Relaxed structures: P63/mmc Ru(10-11) on P63/mmc V2AlC(0001)

4 cells of Ru(10-11) on 7 of V2AlC(0001), with [11-2-3] along [1-100]; the film is strained by −0.2% and −4.1% in the plane and +1.7% along its normal. The learned potential PET-MAD placed the film on the substrate, for up to three pairs of terminations. DFT then relaxed up to 6 Å on each side of the interface, with the rest of the substrate held and the rest of the film rigid, and the same atoms of each slab alone.

The interface (Al14C14Ru48V28), relaxed in r2SCAN+rVV10:
104
Lattice="0 4.9878 0 -10.0791 -2.4939 0 0 0 38.4" pbc="T T F"
Al -10.078 -0.827 7.403
Al -7.198 -0.827 7.403
Al -4.318 -0.827 7.403
Al -8.638 1.667 7.403
Al -5.758 1.667 7.403
Al -2.878 1.667 7.403
Al -1.438 4.161 7.403
V -8.639 -1.661 9.608
V -7.199 0.833 9.608
V -4.319 0.833 9.608
V -1.439 0.833 9.608
V -5.759 3.327 9.608
V -2.879 3.327 9.608
V 0.001 3.327 9.608
C -8.639 0.004 10.731
C -5.759 0.003 10.731
C -2.88 0.004 10.731
C 0 0.004 10.731
C -7.199 2.497 10.731
C -4.319 2.497 10.731
C -1.44 2.497 10.731
V -7.199 -0.829 11.863
V -4.319 -0.829 11.863
V -8.639 1.665 11.863
V -5.759 1.665 11.863
V -2.879 1.665 11.863
V 0 1.665 11.863
V -1.44 4.159 11.863
Al -8.639 -1.663 14.012
Al -7.199 0.831 14.012
Al -4.32 0.831 14.012
Al -1.44 0.831 14.012
Al -5.76 3.325 14.012
Al -2.88 3.325 14.012
Al 0 3.325 14.012
V -10.074 -0.845 16.16
V -7.189 -0.82 16.163
V -4.316 -0.809 16.175
V -8.634 1.634 16.153
V -5.751 1.676 16.169
V -2.878 1.673 16.172
V -1.447 4.137 16.168
C -8.642 -0.019 17.298
C -5.766 0.039 17.299
C -2.885 0.012 17.295
C -10.074 2.441 17.269
C -7.176 2.49 17.257
C -4.311 2.525 17.28
C -1.448 2.481 17.282
V -8.651 -1.716 18.373
V -1.42 0.794 18.383
V -4.317 0.884 18.436
V -5.755 3.38 18.425
V -7.234 0.861 18.455
V -0.028 3.265 18.469
V -2.887 3.353 18.483
Ru -9.665 -1.252 20.446
Ru -7.109 3.075 20.438
Ru -2.078 1.834 20.468
Ru -4.572 2.426 20.491
Ru -1.369 4.337 20.643
Ru -3.897 -0.073 20.704
Ru -6.393 0.592 20.724
Ru -8.921 1.267 20.665
Ru -8.065 -0.494 22.445
Ru -5.541 -1.133 22.474
Ru -0.513 2.625 22.467
Ru -3.03 3.22 22.496
Ru -9.903 -2.388 22.79
Ru -2.352 0.716 22.79
Ru -4.864 1.351 22.848
Ru -7.381 1.973 22.817
Ru -3.992 -0.392 24.564
Ru -6.517 0.242 24.563
Ru -9.034 0.875 24.564
Ru -1.47 3.99 24.559
Ru -8.361 -1.611 24.88
Ru -0.797 1.502 24.884
Ru -3.317 2.114 24.881
Ru -5.843 2.748 24.882
Ru -2.453 0.394 26.629
Ru -4.972 1.017 26.629
Ru -7.492 1.641 26.629
Ru -10.012 2.264 26.629
Ru -6.81 -0.844 26.95
Ru -9.33 -0.221 26.95
Ru -1.771 2.897 26.95
Ru -4.291 3.52 26.95
Ru -8.464 -1.957 28.733
Ru -0.905 1.16 28.733
Ru -3.425 1.784 28.733
Ru -5.944 2.407 28.733
Ru -5.26 -0.069 29.026
Ru -7.779 0.554 29.026
Ru -0.22 3.672 29.026
Ru -2.74 4.295 29.026
Ru -6.928 -1.215 30.755
Ru -9.447 -0.591 30.755
Ru -1.888 2.526 30.755
Ru -4.408 3.15 30.755
Ru -1.194 0.049 31.014
Ru -3.714 0.673 31.014
Ru -6.233 1.296 31.014
Ru -8.753 1.92 31.014

The strained slab of P63/mmc Ru(10-11) alone (Ru48), relaxed in r2SCAN+rVV10:
48
Lattice="0 4.9878 0 -10.0791 -2.4939 0 0 0 24" pbc="T T F"
Ru -9.602 -1.327 6.742
Ru -2.043 1.79 6.742
Ru -4.563 2.414 6.742
Ru -7.083 3.037 6.742
Ru -3.859 -0.056 7.014
Ru -6.379 0.567 7.014
Ru -8.899 1.191 7.014
Ru -1.339 4.309 7.014
Ru -5.529 -1.181 8.722
Ru -8.049 -0.557 8.722
Ru -0.49 2.56 8.722
Ru -3.01 3.183 8.722
Ru -9.883 -2.408 9.014
Ru -2.324 0.71 9.014
Ru -4.843 1.333 9.014
Ru -7.363 1.957 9.015
Ru -3.969 -0.391 10.808
Ru -6.488 0.232 10.808
Ru -9.008 0.856 10.808
Ru -1.449 3.973 10.808
Ru -8.331 -1.63 11.13
Ru -0.772 1.487 11.13
Ru -3.291 2.111 11.13
Ru -5.811 2.734 11.13
Ru -2.425 0.382 12.871
Ru -4.945 1.005 12.871
Ru -7.465 1.629 12.871
Ru -9.985 2.252 12.871
Ru -6.783 -0.856 13.191
Ru -9.303 -0.233 13.191
Ru -1.744 2.885 13.191
Ru -4.264 3.508 13.191
Ru -8.437 -1.969 14.974
Ru -0.878 1.148 14.974
Ru -3.398 1.772 14.974
Ru -5.917 2.395 14.974
Ru -5.232 -0.081 15.268
Ru -7.752 0.542 15.268
Ru -0.193 3.659 15.268
Ru -2.713 4.283 15.268
Ru -6.901 -1.227 16.997
Ru -9.42 -0.603 16.997
Ru -1.861 2.514 16.997
Ru -4.381 3.138 16.997
Ru -1.167 0.037 17.256
Ru -3.687 0.661 17.256
Ru -6.206 1.284 17.256
Ru -8.726 1.908 17.256
